Relaxed structures from a DFT study of SiCl2 adsorbed on Ru/Si-terminated CsCl-type RuSi(110)

They can include metastable forms and reference structures, such as a clean host or a free molecule. Learned potentials proposed many of the starting structures, and made any amorphous part.

A slab (Cl2Ru32Si33), relaxed in rev-vdW-DF2 with the first 32 atoms held:
67
Lattice="10.1525 0 0 -3.3842 9.5719 0 0 0 22.5" pbc="T T F"
Ru 0.846 1.196 6
Si 3.384 1.196 6
Ru 5.922 1.196 6
Si 8.46 1.196 6
Si 0 3.59 6
Ru 2.538 3.59 6
Si 5.076 3.59 6
Ru 7.614 3.59 6
Ru -0.846 5.982 6
Si 1.692 5.982 6
Ru 4.23 5.982 6
Si 6.768 5.982 6
Si -1.692 8.375 6
Ru 0.846 8.375 6
Si 3.384 8.375 6
Ru 5.922 8.375 6
Si 0 0 8.072
Ru 2.538 0 8.072
Si 5.076 0 8.072
Ru 7.614 0 8.072
Ru -0.846 2.393 8.072
Si 1.692 2.393 8.072
Ru 4.23 2.393 8.072
Si 6.768 2.393 8.072
Si -1.692 4.786 8.072
Ru 0.846 4.786 8.072
Si 3.384 4.786 8.072
Ru 5.922 4.786 8.072
Ru -2.538 7.179 8.072
Si 0 7.179 8.072
Ru 2.538 7.179 8.072
Si 5.076 7.179 8.072
Ru 0.843 1.199 10.088
Ru 5.925 1.194 10.088
Ru 2.521 3.599 10.111
Ru 7.618 3.588 10.088
Ru -0.832 5.969 10.111
Ru 4.216 5.996 10.111
Ru 0.863 8.367 10.111
Ru 5.919 8.377 10.088
Si 3.384 1.197 10.181
Si 8.461 1.197 10.188
Si -0.021 3.56 10.154
Si 5.088 3.581 10.177
Si 1.692 5.983 10.222
Si 6.768 5.982 10.181
Si -1.703 8.383 10.177
Si 3.405 8.405 10.153
Ru 2.526 0.02 12.123
Ru -0.839 2.402 12.125
Ru 4.242 2.373 12.123
Ru 5.946 4.781 12.123
Ru 7.591 7.184 12.123
Ru 4.223 9.562 12.124
Si 3.445 4.743 12.189
Ru 0.858 4.803 12.211
Si -0.061 7.222 12.19
Ru 2.526 7.162 12.211
Si 10.148 0.003 12.27
Si 1.703 2.418 12.313
Si 6.773 2.39 12.27
Si -1.672 4.804 12.313
Si 5.057 7.161 12.313
Si 1.682 9.548 12.313
Si 1.694 5.981 14.158
Cl 3.015 5.05 15.488
Cl 0.377 6.916 15.488

A slab (Cl2Ru32Si33), relaxed in rev-vdW-DF2 with the first 32 atoms held:
67
Lattice="10.1525 0 0 -3.3842 9.5719 0 0 0 22.5" pbc="T T F"
Ru 0.846 1.196 6
Si 3.384 1.196 6
Ru 5.922 1.196 6
Si 8.46 1.196 6
Si 0 3.59 6
Ru 2.538 3.59 6
Si 5.076 3.59 6
Ru 7.614 3.59 6
Ru -0.846 5.982 6
Si 1.692 5.982 6
Ru 4.23 5.982 6
Si 6.768 5.982 6
Si -1.692 8.375 6
Ru 0.846 8.375 6
Si 3.384 8.375 6
Ru 5.922 8.375 6
Si 0 0 8.072
Ru 2.538 0 8.072
Si 5.076 0 8.072
Ru 7.614 0 8.072
Ru -0.846 2.393 8.072
Si 1.692 2.393 8.072
Ru 4.23 2.393 8.072
Si 6.768 2.393 8.072
Si -1.692 4.786 8.072
Ru 0.846 4.786 8.072
Si 3.384 4.786 8.072
Ru 5.922 4.786 8.072
Ru -2.538 7.179 8.072
Si 0 7.179 8.072
Ru 2.538 7.179 8.072
Si 5.076 7.179 8.072
Ru 0.863 1.187 10.111
Ru 5.919 1.198 10.088
Ru 2.541 3.587 10.088
Ru 7.611 3.591 10.088
Ru -0.863 5.99 10.111
Ru 4.233 5.98 10.088
Ru 0.832 8.388 10.111
Ru 5.936 8.362 10.111
Si 3.405 1.226 10.154
Si 8.449 1.204 10.178
Si 0 3.589 10.181
Si 5.076 3.589 10.188
Si 1.704 5.974 10.178
Si 6.747 5.952 10.153
Si -1.692 8.375 10.222
Si 3.385 8.375 10.181
Ru 7.592 0.005 12.124
Ru 4.223 2.383 12.125
Ru 9.294 2.413 12.123
Ru 0.859 4.765 12.123
Ru 5.929 4.795 12.124
Ru 2.562 7.174 12.123
Si 10.092 0.043 12.19
Si 0.061 7.135 12.189
Ru -2.526 7.195 12.21
Ru -0.859 9.554 12.212
Si 1.681 2.368 12.314
Si 6.764 2.396 12.27
Si -1.681 4.81 12.313
Si 3.389 4.783 12.27
Si 5.096 7.197 12.313
Si 1.673 9.553 12.312
Si -1.69 8.369 14.158
Cl -0.371 7.431 15.485
Cl -3.008 9.296 15.493

A slab (Cl2Ru32Si33), relaxed in rev-vdW-DF2 with the first 32 atoms held:
67
Lattice="10.1525 0 0 -3.3842 9.5719 0 0 0 22.5" pbc="T T F"
Ru 0.846 1.196 6
Si 3.384 1.196 6
Ru 5.922 1.196 6
Si 8.46 1.196 6
Si 0 3.59 6
Ru 2.538 3.59 6
Si 5.076 3.59 6
Ru 7.614 3.59 6
Ru -0.846 5.982 6
Si 1.692 5.982 6
Ru 4.23 5.982 6
Si 6.768 5.982 6
Si -1.692 8.375 6
Ru 0.846 8.375 6
Si 3.384 8.375 6
Ru 5.922 8.375 6
Si 0 0 8.072
Ru 2.538 0 8.072
Si 5.076 0 8.072
Ru 7.614 0 8.072
Ru -0.846 2.393 8.072
Si 1.692 2.393 8.072
Ru 4.23 2.393 8.072
Si 6.768 2.393 8.072
Si -1.692 4.786 8.072
Ru 0.846 4.786 8.072
Si 3.384 4.786 8.072
Ru 5.922 4.786 8.072
Ru -2.538 7.179 8.072
Si 0 7.179 8.072
Ru 2.538 7.179 8.072
Si 5.076 7.179 8.072
Ru 0.803 1.228 10.135
Ru 5.92 1.202 10.095
Ru 2.541 3.584 10.095
Ru 7.658 3.559 10.135
Ru -0.852 5.983 10.095
Ru 4.229 5.984 10.081
Ru 0.847 8.375 10.081
Ru 5.929 8.375 10.095
Si 3.389 1.196 10.182
Si 8.442 1.171 10.177
Si 0.018 3.615 10.177
Si 5.071 3.59 10.182
Si 1.695 5.986 10.176
Si 6.766 5.987 10.182
Si -1.69 8.371 10.182
Si 3.381 8.371 10.176
Ru 4.23 2.393 12.139
Ru 0.856 4.8 12.122
Ru 5.917 4.79 12.114
Ru -2.538 7.179 12.138
Ru 2.538 7.178 12.119
Ru -0.84 9.568 12.114
Ru 4.22 9.557 12.122
Si 1.713 2.391 12.24
Si 6.747 2.396 12.239
Si 8.451 4.805 12.239
Si -3.374 9.553 12.238
Ru -0.847 2.392 12.273
Si 3.396 4.796 12.288
Si 0.005 7.194 12.288
Si 5.07 7.164 12.287
Si 1.68 9.561 12.287
Si 9.303 2.381 14.51
Cl 8.396 1.024 15.774
Cl 0.054 3.719 15.795

A slab (Cl2Ru32Si33), relaxed in rev-vdW-DF2 with the first 32 atoms held:
67
Lattice="10.1525 0 0 -3.3842 9.5719 0 0 0 22.5" pbc="T T F"
Ru 0.846 1.196 6
Si 3.384 1.196 6
Ru 5.922 1.196 6
Si 8.46 1.196 6
Si 0 3.59 6
Ru 2.538 3.59 6
Si 5.076 3.59 6
Ru 7.614 3.59 6
Ru -0.846 5.982 6
Si 1.692 5.982 6
Ru 4.23 5.982 6
Si 6.768 5.982 6
Si -1.692 8.375 6
Ru 0.846 8.375 6
Si 3.384 8.375 6
Ru 5.922 8.375 6
Si 0 0 8.072
Ru 2.538 0 8.072
Si 5.076 0 8.072
Ru 7.614 0 8.072
Ru -0.846 2.393 8.072
Si 1.692 2.393 8.072
Ru 4.23 2.393 8.072
Si 6.768 2.393 8.072
Si -1.692 4.786 8.072
Ru 0.846 4.786 8.072
Si 3.384 4.786 8.072
Ru 5.922 4.786 8.072
Ru -2.538 7.179 8.072
Si 0 7.179 8.072
Ru 2.538 7.179 8.072
Si 5.076 7.179 8.072
Ru 0.84 1.197 10.095
Ru 5.921 1.197 10.081
Ru 2.539 3.589 10.081
Ru 7.62 3.589 10.095
Ru -0.89 6.013 10.135
Ru 4.228 5.988 10.095
Ru 5.966 8.345 10.135
Ru 0.848 8.37 10.095
Si 3.387 1.2 10.176
Si 8.458 1.201 10.182
Si 0.002 3.585 10.182
Si 5.074 3.586 10.176
Si 1.697 5.982 10.182
Si 6.75 5.957 10.177
Si -1.674 8.401 10.177
Si 3.379 8.376 10.182
Ru 2.549 0.015 12.122
Ru 7.609 0.004 12.114
Ru -0.846 2.393 12.138
Ru 4.23 2.393 12.119
Ru 0.852 4.782 12.114
Ru 5.912 4.771 12.122
Ru 2.538 7.179 12.138
Si 10.143 0.019 12.238
Si -1.683 4.767 12.239
Si 0.021 7.176 12.239
Si 5.055 7.181 12.239
Si 5.088 0.011 12.287
Si 1.698 2.408 12.287
Si 6.763 2.378 12.288
Si 3.372 4.776 12.288
Ru -2.538 7.179 12.273
Si -2.538 7.184 14.51
Cl 6.69 5.853 15.788
Cl -1.616 8.524 15.781

A slab (Cl2Ru32Si33), relaxed in rev-vdW-DF2 with the first 32 atoms held:
67
Lattice="10.1525 0 0 -3.3842 9.5719 0 0 0 22.5" pbc="T T F"
Ru 0.846 1.196 6
Si 3.384 1.196 6
Ru 5.922 1.196 6
Si 8.46 1.196 6
Si 0 3.59 6
Ru 2.538 3.59 6
Si 5.076 3.59 6
Ru 7.614 3.59 6
Ru -0.846 5.982 6
Si 1.692 5.982 6
Ru 4.23 5.982 6
Si 6.768 5.982 6
Si -1.692 8.375 6
Ru 0.846 8.375 6
Si 3.384 8.375 6
Ru 5.922 8.375 6
Si 0 0 8.072
Ru 2.538 0 8.072
Si 5.076 0 8.072
Ru 7.614 0 8.072
Ru -0.846 2.393 8.072
Si 1.692 2.393 8.072
Ru 4.23 2.393 8.072
Si 6.768 2.393 8.072
Si -1.692 4.786 8.072
Ru 0.846 4.786 8.072
Si 3.384 4.786 8.072
Ru 5.922 4.786 8.072
Ru -2.538 7.179 8.072
Si 0 7.179 8.072
Ru 2.538 7.179 8.072
Si 5.076 7.179 8.072
Ru 0.852 1.196 10.095
Ru 5.924 1.196 10.081
Ru 2.494 3.62 10.134
Ru 7.612 3.595 10.095
Ru -0.802 5.952 10.135
Ru 4.232 5.977 10.095
Ru 0.84 8.376 10.095
Ru 5.921 8.376 10.081
Si 3.386 1.192 10.182
Si 8.458 1.192 10.176
Si -0.018 3.564 10.177
Si 5.081 3.589 10.182
Si 1.71 6.008 10.177
Si 6.763 5.983 10.182
Si -1.694 8.38 10.182
Si 3.387 8.379 10.176
Ru 2.538 0 12.138
Ru 7.614 0 12.119
Ru 4.236 2.389 12.114
Ru 9.296 2.378 12.122
Ru 5.922 4.786 12.138
Ru 2.548 7.194 12.122
Ru 7.609 7.183 12.114
Si 1.701 2.374 12.239
Si 3.405 4.783 12.239
Si 8.439 4.788 12.239
Si -0.01 7.198 12.239
Si 5.082 0.015 12.287
Si 6.756 2.382 12.288
Ru 0.846 4.786 12.273
Si 5.088 7.189 12.288
Si 6.762 9.557 12.288
Si 0.844 4.792 14.51
Cl -0.11 3.483 15.789
Cl 1.797 6.111 15.78

A slab (Cl2Ru32Si33), relaxed in rev-vdW-DF2 with the first 32 atoms held:
67
Lattice="10.1525 0 0 -3.3842 9.5719 0 0 0 22.5" pbc="T T F"
Ru 0.846 1.196 6
Si 3.384 1.196 6
Ru 5.922 1.196 6
Si 8.46 1.196 6
Si 0 3.59 6
Ru 2.538 3.59 6
Si 5.076 3.59 6
Ru 7.614 3.59 6
Ru -0.846 5.982 6
Si 1.692 5.982 6
Ru 4.23 5.982 6
Si 6.768 5.982 6
Si -1.692 8.375 6
Ru 0.846 8.375 6
Si 3.384 8.375 6
Ru 5.922 8.375 6
Si 0 0 8.072
Ru 2.538 0 8.072
Si 5.076 0 8.072
Ru 7.614 0 8.072
Ru -0.846 2.393 8.072
Si 1.692 2.393 8.072
Ru 4.23 2.393 8.072
Si 6.768 2.393 8.072
Si -1.692 4.786 8.072
Ru 0.846 4.786 8.072
Si 3.384 4.786 8.072
Ru 5.922 4.786 8.072
Ru -2.538 7.179 8.072
Si 0 7.179 8.072
Ru 2.538 7.179 8.072
Si 5.076 7.179 8.072
Ru 0.86 1.183 10.111
Ru 5.908 1.21 10.111
Ru 2.555 3.581 10.111
Ru 7.611 3.591 10.088
Ru -0.849 5.985 10.088
Ru 4.233 5.98 10.088
Ru 0.829 8.384 10.111
Ru 5.925 8.373 10.088
Si 3.384 1.196 10.222
Si 8.46 1.197 10.181
Si -0.012 3.597 10.177
Si 5.097 3.619 10.154
Si 1.692 5.982 10.181
Si 6.768 5.982 10.188
Si -1.713 8.346 10.154
Si 3.396 8.367 10.177
Ru 9.284 2.397 12.123
Ru 0.833 4.806 12.123
Ru 5.916 4.776 12.125
Ru -2.532 7.189 12.125
Ru 2.551 7.158 12.123
Ru 4.253 9.568 12.123
Ru 2.55 0.017 12.21
Si 1.631 2.436 12.19
Ru 4.218 2.376 12.211
Si 1.753 9.528 12.188
Si 0.019 0.018 12.313
Si 6.749 2.375 12.313
Si 3.373 4.761 12.313
Si 8.456 4.789 12.27
Si 0.01 7.203 12.313
Si 5.081 7.176 12.27
Si 3.387 1.194 14.158
Cl 4.706 0.254 15.484
Cl 2.074 2.128 15.494
